Relaxed point defects in Te6SbBi3 (R3m)

Each is one defect in a periodic cell, named by the atoms that it adds and removes. Nearby atoms may have rearranged, and its site needn't be the most stable one. Unless it was free, the lattice is the bulk crystal's, which may come from another functional.

One interstitial Bi atom (Bi22Sb7Te42, charge -1), loosely relaxed in r2SCAN+rVV10:
71
Lattice="-8.731 -7.5613 0 2.1827 -11.3419 0 0 -2.5204 20.9069" pbc="T T T"
Te -4.448 -15.09 0.114
Te -6.641 -11.283 0.111
Te 2.156 -11.262 0.1
Te -0.041 -7.521 0.074
Te -2.227 -3.746 0.095
Te -2.264 -11.322 0.151
Te -4.385 -7.529 0.153
Bi -6.597 -13.831 2.145
Bi -2.232 -13.838 2.147
Bi -0.047 -10.044 2.138
Bi -2.212 -6.263 2.148
Bi -0.045 -2.479 2.147
Bi -4.422 -10.062 2.173
Bi -6.584 -6.267 2.166
Te -6.613 -16.342 3.868
Te -4.415 -12.589 3.884
Te -0.064 -12.56 3.867
Te -6.614 -8.779 3.895
Te -2.231 -8.789 3.871
Te -4.409 -5.021 3.883
Te -0.051 -4.979 3.878
Te -2.2 -3.774 6.538
Te -6.564 -18.913 6.588
Te -4.41 -15.14 6.561
Te -6.527 -11.34 6.595
Te -2.182 -11.344 6.577
Te -4.347 -7.578 6.554
Te -0.01 -7.538 6.562
Bi -4.368 -17.641 8.289
Bi -6.615 -13.874 8.311
Bi -2.196 -13.897 8.272
Bi -4.352 -10.051 8.322
Bi -0.023 -10.085 8.337
Bi -2.202 -6.265 8.297
Bi 0.005 -2.536 8.335
Te -0.078 -12.554 10.24
Te -6.477 -16.434 10.289
Te -4.376 -12.616 10.337
Te -6.597 -8.92 10.256
Te -4.342 -5.061 10.28
Te -2.182 -8.737 10.354
Te -0.029 -5.053 10.381
Sb -6.619 -19.049 12.227
Sb -4.306 -15.108 12.215
Sb -6.547 -11.339 12.241
Sb -2.228 -11.259 12.2
Sb 0.194 -7.669 12.3
Sb -2.264 -3.736 12.343
Sb -4.49 -7.547 12.355
Te -4.562 -17.703 13.896
Te -6.362 -13.912 13.875
Te -2.231 -13.705 13.906
Te 0.068 -10.235 13.863
Te -4.393 -10.042 13.966
Te -0.049 -2.573 13.966
Bi -3.317 -5.681 14.358
Te -0.874 -6.997 14.828
Te -6.591 -16.317 17.198
Te -4.415 -12.574 17.227
Te -0.059 -12.567 17.209
Te -6.569 -8.773 17.198
Te -2.299 -8.853 17.299
Te -0.02 -4.893 17.32
Te -2.267 -16.31 17.405
Bi -6.601 -18.84 18.902
Bi -4.478 -15.05 19.029
Bi -2.256 -11.329 18.985
Bi -6.571 -11.246 18.986
Bi -4.449 -7.552 19.044
Bi -0.066 -7.512 18.965
Bi -0.028 -15.013 19.054

One interstitial Bi atom (Bi22Sb7Te42, charge -3), relaxed in r2SCAN+rVV10:
71
Lattice="-8.731 -7.5613 0 2.1827 -11.3419 0 0 -2.5204 20.9069" pbc="T T T"
Te -6.557 -18.825 0.111
Te -4.391 -15.078 0.092
Te -6.623 -11.298 0.129
Te -2.255 -11.264 0.119
Te -4.345 -7.508 0.129
Te -0.022 -7.515 0.061
Te -2.207 -3.74 0.082
Bi -2.217 -13.824 2.146
Bi -0.027 -2.474 2.15
Bi -6.571 -13.825 2.152
Bi -4.405 -10.042 2.183
Bi -0.038 -10.031 2.152
Bi -6.576 -6.258 2.167
Bi -2.186 -6.26 2.169
Te -6.602 -16.348 3.878
Te -4.404 -12.569 3.894
Te -0.064 -12.544 3.872
Te -6.612 -8.769 3.907
Te -2.216 -8.772 3.898
Te -4.401 -5.004 3.879
Te -0.027 -4.981 3.891
Te -4.472 -15.158 6.523
Te -4.357 -7.647 6.535
Te -0.04 -7.545 6.55
Te -2.25 -3.767 6.479
Te -6.62 -18.928 6.552
Te -6.541 -11.36 6.597
Te -2.186 -11.338 6.575
Bi -4.37 -17.673 8.239
Bi -2.264 -13.928 8.224
Bi -6.674 -13.906 8.339
Bi -2.345 -6.233 8.311
Bi -0.039 -2.554 8.277
Bi -4.332 -10.197 8.366
Bi 0.035 -10.015 8.374
Te -0.166 -12.599 10.142
Te -6.438 -16.463 10.241
Te -2.295 -16.398 10.214
Te -6.653 -8.947 10.217
Te -4.403 -12.697 10.328
Te -2.236 -8.652 10.312
Te -0.076 -5.035 10.325
Sb -6.7 -19.151 12.145
Sb -6.532 -11.453 12.135
Sb -2.222 -11.214 12.094
Sb 0.196 -7.676 12.168
Sb -4.63 -7.614 12.343
Sb -2.436 -3.652 12.361
Sb -3.93 -15.417 13.464
Te -0.019 -10.124 13.767
Te -0.102 -2.63 13.824
Te -4.388 -10.096 13.883
Te -4.773 -18.224 14.03
Te -6.377 -14.044 13.984
Te -1.915 -13.313 14.045
Bi -3.531 -5.635 14.317
Te -0.715 -6.425 14.531
Te -6.552 -16.321 17.195
Te -4.399 -12.562 17.214
Te 0.017 -12.552 17.231
Te -6.547 -8.813 17.236
Te -2.213 -8.767 17.189
Te -2.233 -16.276 17.386
Te 0.004 -4.883 17.371
Bi -6.563 -18.826 18.935
Bi -2.212 -11.274 18.91
Bi -0.029 -7.507 18.943
Bi -4.449 -15.03 19.032
Bi -6.525 -11.245 19.037
Bi -4.392 -7.535 18.997
Bi -0.019 -15.005 19.093

One interstitial Sb atom (Bi21Sb8Te42, charge +1), relaxed in r2SCAN+rVV10:
71
Lattice="-8.731 -7.5613 0 2.1827 -11.3419 0 0 -2.5204 20.9069" pbc="T T T"
Te -4.386 -15.147 0.09
Te -2.207 -11.427 0.137
Te -6.548 -11.344 0.097
Te -8.726 -7.573 0.081
Te -4.368 -7.608 0.106
Te 0.002 -7.606 0.107
Te -2.182 -3.836 0.114
Bi -6.552 -13.89 2.134
Bi -0.01 -10.13 2.145
Bi -0.011 -2.544 2.117
Bi -2.196 -13.913 2.15
Bi -4.379 -10.122 2.183
Bi -6.56 -6.323 2.153
Bi -2.177 -6.347 2.174
Te -0.019 -5.024 3.848
Te -6.569 -16.389 3.857
Te -4.384 -12.634 3.881
Te -0.017 -12.626 3.86
Te -2.193 -8.858 3.889
Te -6.583 -8.829 3.868
Te -4.385 -5.082 3.877
Te -6.513 -18.833 6.648
Te -6.53 -11.253 6.635
Te -2.165 -11.304 6.646
Te -4.348 -7.517 6.645
Te 0.017 -7.444 6.606
Te -2.185 -3.697 6.635
Te -4.349 -15.067 6.664
Bi -6.566 -13.757 8.349
Bi 0.003 -10.001 8.314
Bi -2.167 -6.208 8.341
Bi -4.327 -17.57 8.382
Bi -2.186 -13.798 8.403
Bi -4.353 -10.007 8.377
Bi -0.011 -2.455 8.357
Te 0.002 -12.375 10.34
Te -6.527 -16.251 10.416
Te -4.364 -12.544 10.429
Te -6.539 -8.795 10.405
Te -2.172 -8.722 10.409
Te -0.035 -4.979 10.438
Te -2.15 -16.324 10.468
Sb -6.51 -18.723 12.283
Sb -6.552 -11.33 12.346
Sb -2.192 -11.173 12.271
Sb -4.446 -7.582 12.348
Sb -2.148 -3.528 12.29
Sb -4.358 -15.059 12.356
Sb 0.058 -7.545 12.356
Te -4.388 -17.577 14.039
Te -2.222 -13.673 13.988
Te -4.438 -10.075 14.009
Te 0.055 -10.059 13.984
Te 0.038 -2.32 13.966
Te -6.564 -13.812 14.052
Te -2.214 -7.109 14.326
Sb -2.197 -4.397 15.049
Te -6.554 -16.419 17.185
Te 0.002 -12.661 17.237
Te -4.341 -12.631 17.201
Te -6.517 -8.856 17.177
Te -2.213 -16.44 17.272
Te -2.168 -8.962 17.316
Te 0.03 -5.11 17.259
Bi -6.527 -18.948 18.921
Bi -6.49 -11.348 18.948
Bi -0.004 -15.164 19.049
Bi -4.444 -15.138 18.969
Bi -2.181 -11.436 19.015
Bi -4.372 -7.651 19.001
Bi 0.007 -7.665 18.997

One interstitial Sb atom (Bi21Sb8Te42, charge +3), relaxed in r2SCAN+rVV10:
71
Lattice="-8.731 -7.5613 0 2.1827 -11.3419 0 0 -2.5204 20.9069" pbc="T T T"
Bi -6.548 -6.31 1.633
Bi -6.53 -13.756 1.932
Bi -2.228 -13.796 1.947
Bi -4.287 -10.095 1.937
Bi -2.1 -6.392 1.912
Bi -0.124 -2.569 1.933
Bi -0.05 -10.155 1.951
Te -6.562 -16.364 3.59
Te -6.57 -8.83 3.572
Te -4.358 -5.055 3.58
Te -4.383 -12.571 3.723
Te -0.049 -12.62 3.729
Te -2.167 -8.838 3.717
Te -0.024 -5.045 3.696
Sb -6.544 -6.313 5.275
Te -6.531 -11.381 6.767
Te -2.158 -11.34 6.795
Te -0.02 -7.546 6.774
Te -2.125 -3.767 6.764
Te -6.558 -18.891 6.909
Te -4.341 -15.124 6.909
Te -4.343 -7.588 6.898
Bi -6.636 -13.852 8.562
Bi -2.052 -13.814 8.564
Bi -4.392 -10.197 8.567
Bi -0.094 -9.982 8.59
Bi -2.132 -6.219 8.559
Bi 0.049 -2.589 8.559
Bi -4.371 -17.625 8.894
Te -6.579 -16.368 10.645
Te -2.149 -16.365 10.641
Te -4.365 -12.63 10.59
Te 0.025 -12.602 10.58
Te -6.531 -8.859 10.64
Te -2.201 -8.798 10.594
Te 0.008 -5.038 10.57
Sb -2.182 -11.341 12.495
Sb -6.542 -18.908 12.577
Sb -4.371 -15.127 12.58
Sb -6.509 -11.376 12.605
Sb -0.06 -7.571 12.62
Sb -4.389 -7.544 12.577
Sb -2.18 -3.729 12.62
Te -4.407 -17.634 14.228
Te -6.563 -13.875 14.236
Te -2.187 -13.833 14.207
Te -4.363 -10.087 14.191
Te -0.025 -10.082 14.203
Te -2.226 -6.275 14.247
Te 0.01 -2.514 14.241
Te -6.558 -16.378 17.03
Te -2.196 -16.393 16.979
Te -4.351 -12.584 16.985
Te 0.037 -12.622 16.974
Te -6.522 -8.826 16.998
Te -2.16 -8.815 17.019
Te 0.01 -5.073 17.013
Bi -6.535 -18.913 18.727
Bi -0.007 -15.159 18.68
Bi -4.393 -15.085 18.696
Bi -6.549 -11.334 18.722
Bi -2.136 -11.332 18.689
Bi -4.374 -7.554 18.729
Bi -0.003 -7.56 18.799
Te -4.374 -17.61 20.767
Te -2.184 -13.873 20.827
Te -6.537 -13.845 20.815
Te -4.334 -10.103 20.767
Te 0.016 -10.11 20.816
Te -2.204 -6.305 20.822
Te -0.031 -2.547 20.768

One interstitial Sb atom (Bi21Sb8Te42, charge +5), loosely relaxed in r2SCAN+rVV10:
71
Lattice="-8.731 -7.5613 0 2.1827 -11.3419 0 0 -2.5204 20.9069" pbc="T T T"
Te -6.511 -18.869 0.049
Te -6.526 -11.326 0.024
Te -2.145 -11.339 0.026
Te -4.379 -7.524 0.021
Te -2.141 -3.819 0.045
Te -4.264 -15.083 0.058
Bi -6.508 -13.822 2.05
Bi 0.052 -2.517 2.05
Bi -2.111 -13.844 2.141
Bi -4.381 -10.084 2.09
Bi 0.024 -10.109 2.124
Bi -6.582 -6.265 2.161
Bi -2.158 -6.323 2.168
Te -6.56 -16.336 3.827
Te -4.345 -12.586 3.803
Te 0.034 -12.569 3.849
Te -6.542 -8.819 3.821
Te -2.184 -8.83 3.83
Te -4.349 -5.016 3.848
Te 0.021 -5.025 3.798
Te -6.564 -18.884 6.61
Te -4.359 -15.097 6.588
Te -6.58 -11.31 6.604
Te -2.234 -11.31 6.62
Te -4.356 -7.557 6.595
Te -0.023 -7.548 6.598
Te -2.176 -3.738 6.603
Bi -4.383 -17.667 8.237
Bi -6.587 -13.795 8.22
Bi -2.149 -13.842 8.285
Bi -0.113 -10.098 8.337
Bi -2.17 -6.258 8.315
Bi -4.442 -10.019 8.372
Bi -0.047 -2.453 8.407
Te -0.05 -12.568 10.405
Te -6.622 -8.785 10.421
Te -2.238 -8.792 10.42
Te -0.022 -4.996 10.38
Te -2.177 -16.345 10.488
Te -4.461 -12.562 10.504
Te -6.525 -16.413 10.551
Sb -6.63 -18.694 12.277
Sb -6.415 -11.404 12.312
Sb -2.218 -11.208 12.286
Sb -0.123 -7.372 12.312
Sb -2.349 -3.996 12.274
Sb -4.501 -15.195 12.36
Sb -4.494 -7.61 12.408
Te -6.574 -13.896 14.005
Te -4.385 -10.092 14.044
Te -0.085 -9.817 13.969
Te -2.345 -6.355 14.022
Te -4.458 -17.631 14.067
Te -2.157 -13.83 14.071
Sb 0.425 -12.758 14.804
Te 0.114 -3.503 14.781
Te -6.477 -16.409 17.133
Te -2.118 -16.337 17.137
Te -4.353 -12.568 17.131
Te -2.143 -8.856 17.134
Te -6.462 -8.794 17.128
Te 0.045 -5.075 17.165
Te 0.074 -12.568 17.495
Bi -4.295 -7.515 18.827
Bi -4.325 -15.075 18.851
Bi -6.492 -11.276 18.902
Bi 0.056 -7.773 18.907
Bi -6.259 -18.806 19.001
Bi -2.378 -11.251 19.007
Bi -0.031 -15.26 19.091
Te 0.031 -10.059 20.896

One interstitial Sb atom (Bi21Sb8Te42, charge -1), loosely relaxed in r2SCAN+rVV10:
71
Lattice="-8.731 -7.5613 0 2.1827 -11.3419 0 0 -2.5204 20.9069" pbc="T T T"
Te -4.443 -15.098 0.121
Te -6.63 -11.291 0.129
Te 2.153 -11.271 0.111
Te -0.035 -7.531 0.089
Te -2.227 -3.753 0.109
Te -2.26 -11.327 0.162
Te -4.38 -7.525 0.162
Bi -0.043 -10.054 2.149
Bi -6.594 -13.838 2.154
Bi -2.233 -13.843 2.159
Bi -4.42 -10.064 2.18
Bi -6.588 -6.274 2.173
Bi -2.207 -6.27 2.159
Bi -0.042 -2.487 2.154
Te -6.613 -16.348 3.879
Te -4.416 -12.59 3.897
Te -0.065 -12.566 3.879
Te -6.614 -8.783 3.903
Te -2.227 -8.793 3.879
Te -4.408 -5.026 3.889
Te -0.045 -4.984 3.889
Te -6.571 -18.915 6.611
Te -4.412 -15.136 6.587
Te -6.526 -11.335 6.624
Te -2.182 -11.337 6.598
Te -4.337 -7.577 6.58
Te -0.004 -7.534 6.595
Te -2.195 -3.766 6.564
Bi -4.369 -17.642 8.303
Bi -6.609 -13.867 8.348
Bi -2.196 -13.887 8.293
Bi -2.194 -6.264 8.325
Bi -0.028 -10.079 8.368
Bi -4.353 -10.049 8.352
Bi 0.002 -2.528 8.362
Te -6.468 -16.439 10.314
Te -0.085 -12.557 10.272
Te -6.596 -8.907 10.294
Te -4.35 -5.058 10.306
Te -4.377 -12.611 10.374
Te -2.18 -8.726 10.383
Te -0.027 -5.045 10.414
Sb -2.228 -11.255 12.248
Sb -6.623 -19.044 12.28
Sb -4.314 -15.104 12.252
Sb -6.553 -11.33 12.277
Sb 0.196 -7.668 12.296
Sb -4.499 -7.527 12.383
Sb -2.299 -3.733 12.366
Te -4.566 -17.702 13.931
Te -6.376 -13.908 13.906
Te -2.235 -13.697 13.938
Te 0.057 -10.216 13.907
Te -4.391 -10.033 14.001
Te -0.061 -2.575 14.003
Sb -3.294 -5.69 14.274
Te -0.932 -6.923 14.783
Te -6.586 -16.325 17.215
Te -4.413 -12.584 17.244
Te -0.058 -12.578 17.222
Te -6.567 -8.786 17.214
Te -2.282 -8.853 17.307
Te -0.009 -4.905 17.344
Te -2.262 -16.312 17.368
Bi -6.6 -18.854 18.918
Bi -4.452 -15.071 19.035
Bi -6.564 -11.257 19.012
Bi -2.253 -11.332 18.993
Bi -4.444 -7.537 19.034
Bi -0.058 -7.521 18.983
Bi -0.044 -15.033 19.057

One interstitial Sb atom (Bi21Sb8Te42, charge -3), relaxed in r2SCAN+rVV10:
71
Lattice="-8.731 -7.5613 0 2.1827 -11.3419 0 0 -2.5204 20.9069" pbc="T T T"
Te -6.551 -18.852 0.122
Te -4.382 -15.101 0.113
Te -2.23 -11.268 0.12
Te -4.354 -7.534 0.107
Te -0.016 -7.53 0.067
Te -2.201 -3.754 0.09
Te -6.637 -11.301 0.16
Bi -0.01 -10.059 2.145
Bi -6.566 -13.845 2.165
Bi -2.207 -13.84 2.16
Bi -4.398 -10.055 2.183
Bi -6.558 -6.281 2.159
Bi -2.184 -6.289 2.161
Bi -0.031 -2.495 2.174
Te -6.578 -16.371 3.877
Te -4.4 -12.575 3.9
Te -0.07 -12.555 3.89
Te -6.604 -8.783 3.912
Te -2.194 -8.792 3.88
Te -4.393 -5.023 3.879
Te -0.028 -5.017 3.902
Te -4.407 -15.178 6.494
Te -2.229 -3.78 6.512
Te -6.629 -18.97 6.582
Te -2.207 -11.349 6.64
Te -4.296 -7.691 6.55
Te 0.041 -7.664 6.582
Te -6.547 -11.347 6.659
Bi -4.319 -17.696 8.182
Bi -2.213 -13.957 8.266
Bi -6.585 -13.949 8.311
Bi -2.27 -6.314 8.308
Bi -0.061 -2.545 8.344
Bi -4.336 -10.203 8.45
Bi 0.026 -10.104 8.452
Te -6.367 -16.528 10.223
Te -4.4 -5.126 10.161
Te -0.233 -12.74 10.319
Te -6.691 -8.918 10.3
Te 0.058 -5.085 10.273
Te -4.395 -12.643 10.404
Te -2.177 -8.658 10.363
Sb 0.334 -7.683 12.093
Sb -6.776 -19.136 12.215
Sb -6.52 -11.403 12.217
Sb -2.268 -11.155 12.306
Sb -4.782 -7.458 12.483
Sb -2.133 -4.107 12.465
Sb -3.772 -15.022 13.112
Te -0.044 -10.01 13.882
Te -0.132 -2.559 13.934
Te -4.905 -17.983 14.008
Te -6.372 -14.014 14.011
Te -4.469 -9.948 13.975
Te -1.07 -6.264 14.121
Te -2.105 -13.107 14.348
Sb -3.962 -5.41 14.365
Te -6.535 -16.339 17.226
Te -4.407 -12.58 17.231
Te 0.043 -12.564 17.244
Te -6.54 -8.821 17.221
Te -2.202 -8.767 17.177
Te -0.007 -4.946 17.295
Te -2.255 -16.272 17.436
Bi -2.197 -11.294 18.912
Bi -0.026 -7.523 18.943
Bi -6.537 -18.851 18.956
Bi -6.543 -11.293 18.998
Bi -4.392 -7.553 19.002
Bi -4.449 -15.029 19.083
Bi 0.012 -15.037 19.079

One interstitial Sb atom (Bi21Sb8Te42, charge -2, atomic moments summing to 0.5 μB), loosely relaxed in r2SCAN+rVV10:
71
Lattice="-8.731 -7.5613 0 2.1827 -11.3419 0 0 -2.5204 20.9069" pbc="T T T"
Te -0.024 -7.511 0.03
Te -6.56 -18.824 0.081
Te -4.391 -15.07 0.067
Te -6.635 -11.284 0.112
Te -2.256 -11.247 0.079
Te -4.334 -7.493 0.084
Te -2.207 -3.724 0.053
Bi -6.575 -13.816 2.115
Bi -2.217 -13.818 2.114
Bi -4.417 -10.033 2.147
Bi -0.037 -10.029 2.113
Bi -6.57 -6.255 2.121
Bi -2.189 -6.254 2.124
Bi -0.035 -2.471 2.133
Te -6.594 -16.346 3.834
Te -2.219 -8.766 3.849
Te -4.403 -4.997 3.838
Te -4.409 -12.562 3.858
Te -0.068 -12.538 3.851
Te -6.611 -8.761 3.882
Te -0.034 -4.987 3.868
Te -2.247 -3.803 6.546
Te -6.607 -18.935 6.615
Te -4.435 -15.163 6.575
Te -4.33 -7.661 6.593
Te -0.015 -7.591 6.644
Te -6.54 -11.366 6.667
Te -2.205 -11.358 6.652
Bi -4.333 -17.682 8.283
Bi -2.233 -13.942 8.294
Bi -0.052 -2.567 8.339
Bi -6.633 -13.921 8.403
Bi -4.352 -10.198 8.443
Bi -2.299 -6.276 8.367
Bi 0.038 -10.077 8.45
Te -6.424 -16.503 10.301
Te -0.166 -12.657 10.308
Te -6.696 -8.962 10.319
Te -4.435 -5.085 10.296
Te -4.39 -12.671 10.437
Te -2.213 -8.683 10.416
Te -0.038 -5.057 10.385
Sb -6.534 -11.427 12.227
Sb 0.217 -7.713 12.179
Sb -6.734 -19.118 12.274
Sb -2.239 -11.225 12.261
Sb -4.642 -7.637 12.388
Sb -2.334 -3.765 12.514
Sb -3.954 -15.369 13.236
Te -0.041 -10.095 13.909
Te -6.41 -14.042 14.016
Te -4.415 -10.089 14.006
Te -0.063 -2.553 13.978
Te -4.752 -18.111 14.108
Te -1.946 -13.384 14.164
Sb -3.634 -5.68 14.284
Te -0.855 -6.305 14.419
Te -2.209 -8.738 17.134
Te -6.557 -16.316 17.172
Te -4.401 -12.553 17.175
Te 0.032 -12.54 17.198
Te -6.545 -8.811 17.197
Te -2.254 -16.251 17.342
Te 0.01 -4.887 17.334
Bi -6.557 -18.819 18.909
Bi -2.207 -11.254 18.86
Bi -4.395 -7.515 18.946
Bi -0.035 -7.501 18.908
Bi -4.445 -15.014 19.006
Bi -0.022 -14.995 19.048
Bi -6.523 -11.244 19.003

One interstitial Te atom (Bi21Sb7Te43, charge +2), relaxed in r2SCAN+rVV10:
71
Lattice="-8.731 -7.5613 0 2.1827 -11.3419 0 0 -2.5204 20.9069" pbc="T T T"
Te -6.558 -11.429 0.032
Te -2.166 -11.449 0.038
Te 0.02 -7.651 0.006
Te -8.714 -7.636 0.047
Te -2.15 -3.899 0.045
Te -4.33 -15.229 0.057
Te -4.361 -7.727 0.061
Bi -2.148 -13.963 2.093
Bi -6.548 -13.948 2.079
Bi -4.372 -10.201 2.095
Bi 0.001 -10.162 2.067
Bi -6.541 -6.402 2.113
Bi -2.181 -6.421 2.075
Bi 0.006 -2.608 2.081
Te -6.556 -16.454 3.815
Te -4.373 -12.726 3.819
Te -0.009 -12.653 3.807
Te -6.556 -8.919 3.838
Te -2.191 -8.919 3.814
Te -4.356 -5.134 3.828
Te -0.01 -5.114 3.802
Te -6.542 -18.883 6.619
Te -4.353 -15.154 6.629
Te -6.53 -11.361 6.647
Te -2.201 -11.346 6.611
Te -4.361 -7.589 6.624
Te 0.032 -7.57 6.623
Te -2.184 -3.723 6.595
Bi -0.034 -10.105 8.328
Bi -2.191 -6.252 8.261
Bi -0.024 -2.478 8.338
Bi -4.358 -17.646 8.381
Bi -6.513 -13.874 8.369
Bi -2.204 -13.843 8.371
Bi -4.375 -10.098 8.385
Te -6.566 -16.44 10.407
Te -2.193 -16.356 10.415
Te -2.183 -8.66 10.375
Te 0.031 -4.992 10.419
Te -4.355 -12.609 10.467
Te -0.046 -12.616 10.459
Te -6.557 -8.842 10.455
Sb -2.177 -11.047 12.22
Sb -4.523 -15.247 12.307
Sb -4.414 -7.482 12.299
Sb 0.034 -7.446 12.335
Sb -2.091 -3.879 12.308
Sb -6.581 -18.975 12.361
Sb -6.546 -11.333 12.398
Te -4.45 -17.704 14.022
Te -4.435 -9.926 13.996
Te 0.001 -9.933 13.963
Te -2.138 -6.343 14.011
Te -6.567 -13.868 14.066
Te -0.041 -2.546 14.053
Te -2.231 -14.86 14.284
Te -2.221 -12.213 14.91
Te -6.503 -16.503 17.127
Te -2.156 -8.95 17.146
Te -6.5 -8.922 17.142
Te 0.009 -5.138 17.124
Te -4.416 -12.735 17.241
Te 0.101 -12.731 17.232
Te -2.146 -16.579 17.283
Bi 0.033 -7.67 18.838
Bi -6.462 -18.979 18.899
Bi -4.368 -15.271 18.95
Bi 0.036 -15.277 18.947
Bi -6.618 -11.421 18.903
Bi -2.157 -11.444 18.948
Bi -4.328 -7.732 18.94

One interstitial Te atom (Bi21Sb7Te43, charge +4), relaxed in r2SCAN+rVV10:
71
Lattice="-8.731 -7.5613 0 2.1827 -11.3419 0 0 -2.5204 20.9069" pbc="T T T"
Bi 0.005 -2.492 1.63
Bi -4.273 -10.152 1.919
Bi 0.03 -9.912 1.945
Bi -2.225 -13.908 1.97
Bi -6.452 -13.824 1.966
Bi -2.33 -6.313 1.952
Bi -6.609 -6.19 1.975
Te 0.004 -12.546 3.611
Te -6.551 -8.814 3.606
Te -0.026 -5.001 3.591
Te -6.566 -16.299 3.747
Te -4.331 -12.583 3.742
Te -2.209 -8.792 3.709
Te -4.424 -5.018 3.754
Te -0.004 -2.493 5.305
Te -4.34 -15.085 6.827
Te -2.222 -11.293 6.796
Te 0.02 -7.585 6.789
Te -4.298 -7.51 6.786
Te -6.516 -18.89 6.935
Te -6.538 -11.343 6.908
Te -2.182 -3.722 6.923
Bi -4.207 -17.559 8.591
Bi -6.589 -13.97 8.596
Bi -2.29 -13.711 8.621
Bi -0.105 -10.056 8.582
Bi -4.326 -9.959 8.578
Bi -2.116 -6.348 8.578
Bi 0 -2.477 8.94
Te -6.55 -16.378 10.606
Te -2.155 -16.357 10.59
Te -4.384 -12.548 10.611
Te -2.175 -8.786 10.569
Te -0.023 -12.56 10.663
Te -6.517 -8.773 10.666
Te 0.018 -5.046 10.657
Sb -4.362 -15.098 12.509
Sb -6.553 -18.884 12.604
Sb -6.577 -11.297 12.601
Sb -2.249 -11.336 12.644
Sb 0.048 -7.575 12.626
Sb -2.173 -3.763 12.597
Sb -4.362 -7.472 12.653
Te -4.368 -17.582 14.233
Te -6.545 -13.844 14.207
Te -2.208 -13.837 14.229
Te -0.05 -2.482 14.249
Te -0.017 -10.067 14.254
Te -4.411 -10.031 14.262
Te -2.16 -6.263 14.264
Te -2.143 -16.366 16.997
Te -6.533 -16.328 17.007
Te -4.333 -12.552 17.048
Te -6.561 -8.792 17.001
Te -2.174 -8.82 17.04
Te 0.035 -5.009 17.019
Te -0.007 -12.557 17.058
Bi -6.579 -18.826 18.715
Bi -4.313 -15.069 18.703
Bi 0.022 -15.101 18.746
Bi -6.554 -11.293 18.749
Bi -4.369 -7.563 18.696
Bi 0.001 -7.512 18.74
Bi -2.181 -11.301 18.836
Te -6.555 -21.354 20.787
Te -6.519 -13.849 20.787
Te -2.166 -13.849 20.842
Te -4.391 -10.046 20.844
Te 0.017 -10.025 20.845
Te -2.213 -6.29 20.788
Te -4.365 -17.616 20.874

One interstitial Te atom (Bi21Sb7Te43, charge -2), loosely relaxed in r2SCAN+rVV10:
71
Lattice="-8.731 -7.5613 0 2.1827 -11.3419 0 0 -2.5204 20.9069" pbc="T T T"
Bi -6.438 -13.969 1.868
Bi -2.117 -13.911 1.912
Bi 0.042 -10.102 1.939
Bi -2.085 -6.361 1.892
Bi 0.11 -2.596 1.936
Bi -4.297 -10.091 1.977
Bi -6.536 -6.372 1.976
Te 0.181 -5.173 3.592
Te -6.553 -16.434 3.689
Te -4.339 -12.646 3.677
Te 0.074 -12.627 3.665
Te -6.512 -8.874 3.743
Te -2.134 -8.786 3.69
Te -4.31 -5.111 3.657
Te -1.525 -4.183 6.136
Bi -2.072 -13.939 6.216
Te -4.755 -15.282 6.743
Te -2.248 -10.923 6.719
Te -6.632 -18.908 6.882
Te -4.458 -7.494 6.924
Te -6.511 -11.313 6.952
Te -0.055 -7.56 7.015
Bi -2.324 -5.988 8.51
Bi -0.364 -2.565 8.453
Bi -4.466 -17.652 8.685
Bi -6.587 -13.799 8.705
Bi -4.428 -10.038 8.716
Bi -0.1 -10.044 8.684
Te -1.338 -14.264 8.924
Te -6.579 -16.375 10.737
Te -4.29 -12.618 10.7
Te -6.62 -8.836 10.701
Te -2.222 -8.732 10.699
Te -0.043 -5.013 10.671
Te -4.52 -5.297 10.943
Te 0.166 -12.377 11.021
Sb -6.406 -11.408 12.537
Sb -2.216 -11.255 12.647
Sb -0.04 -7.502 12.604
Sb -4.363 -15.167 12.716
Sb -4.479 -7.547 12.716
Sb -2.188 -3.73 12.687
Sb -6.603 -18.871 12.784
Te -6.615 -13.869 14.284
Te -2.179 -13.812 14.29
Te -0.071 -9.996 14.337
Te -2.185 -6.268 14.279
Te -0.019 -2.552 14.275
Te -4.453 -10.256 14.399
Te -4.235 -17.525 14.473
Te -6.465 -16.42 17.04
Te -2.07 -16.4 17.046
Te 0.061 -12.623 17.035
Te -6.468 -8.877 17.008
Te -2.13 -8.867 17.016
Te 0.058 -5.067 17.05
Te -4.32 -12.675 17.056
Bi -6.47 -18.946 18.742
Bi -2.135 -11.376 18.748
Bi 0.054 -7.596 18.736
Bi -4.283 -15.163 18.782
Bi 0.058 -15.143 18.778
Bi -6.493 -11.381 18.768
Bi -4.313 -7.587 18.756
Te -4.256 -17.739 20.784
Te -6.47 -13.908 20.803
Te -2.148 -13.894 20.828
Te -8.666 -10.117 20.849
Te -4.312 -10.119 20.829
Te 0.073 -10.136 20.781
Te -2.114 -6.311 20.799
